Relaxed structures: LaHfSbO6

In LaHfSbO6, every Sb atom was replaced by P, Nb or Bi. Each began in the structure of LaHfSbO6, and the atoms and the lattice relaxed within its symmetry.

LaHfPO6 (P312), relaxed in PBEsol (VASP):
{"group": "P312", "cell": {"a": 5.076, "c": 5.039}, "sites": [["Hf", "1f", "2/3", "1/3", 0.5], ["La", "1c", "1/3", "2/3", 0], ["O", "6l", 0.2856, 0.0163, 0.3005], ["P", "1b", 0, 0, 0.5]]}

LaHfPO6 (P312), relaxed in HSE06 (VASP):
{"group": "P312", "cell": {"a": 5.069, "c": 5.068}, "sites": [["Hf", "1f", "2/3", "1/3", 0.5], ["La", "1c", "1/3", "2/3", 0], ["O", "6l", 0.2844, 0.0167, 0.3033], ["P", "1b", 0, 0, 0.5]]}

LaHfNbO6 (P312), relaxed in PBEsol (VASP):
{"group": "P312", "cell": {"a": 5.36, "c": 5.075}, "sites": [["Hf", "1f", "2/3", "1/3", 0.5], ["La", "1c", "1/3", "2/3", 0], ["Nb", "1b", 0, 0, 0.5], ["O", "6l", 0.3226, 0.0284, 0.2835]]}

LaHfNbO6 (P312), relaxed in HSE06 (VASP):
{"group": "P312", "cell": {"a": 5.365, "c": 5.12}, "sites": [["Hf", "1f", "2/3", "1/3", 0.5], ["La", "1c", "1/3", "2/3", 0], ["Nb", "1b", 0, 0, 0.5], ["O", "6l", 0.3217, 0.029, 0.2866]]}

LaHfPO6 (P312), held on the lattice of LaHfSbO6, relaxed in r2SCAN (VASP):
{"group": "P312", "cell": {"a": 5.383, "c": 5.148}, "sites": [["Hf", "1f", "2/3", "1/3", 0.5], ["La", "1c", "1/3", "2/3", 0], ["O", "6l", 0.2857, 0.0229, 0.3078], ["P", "1b", 0, 0, 0.5]]}

LaHfPO6 (P312), held on the lattice of LaHfSbO6, relaxed in PBEsol (VASP):
{"group": "P312", "cell": {"a": 5.378, "c": 5.118}, "sites": [["Hf", "1f", "2/3", "1/3", 0.5], ["La", "1c", "1/3", "2/3", 0], ["O", "6l", 0.2864, 0.022, 0.3063], ["P", "1b", 0, 0, 0.5]]}

LaHfPO6 (P312), held on the lattice of LaHfSbO6, relaxed in HSE06 (VASP):
{"group": "P312", "cell": {"a": 5.374, "c": 5.154}, "sites": [["Hf", "1f", "2/3", "1/3", 0.5], ["La", "1c", "1/3", "2/3", 0], ["O", "6l", 0.2849, 0.0228, 0.309], ["P", "1b", 0, 0, 0.5]]}
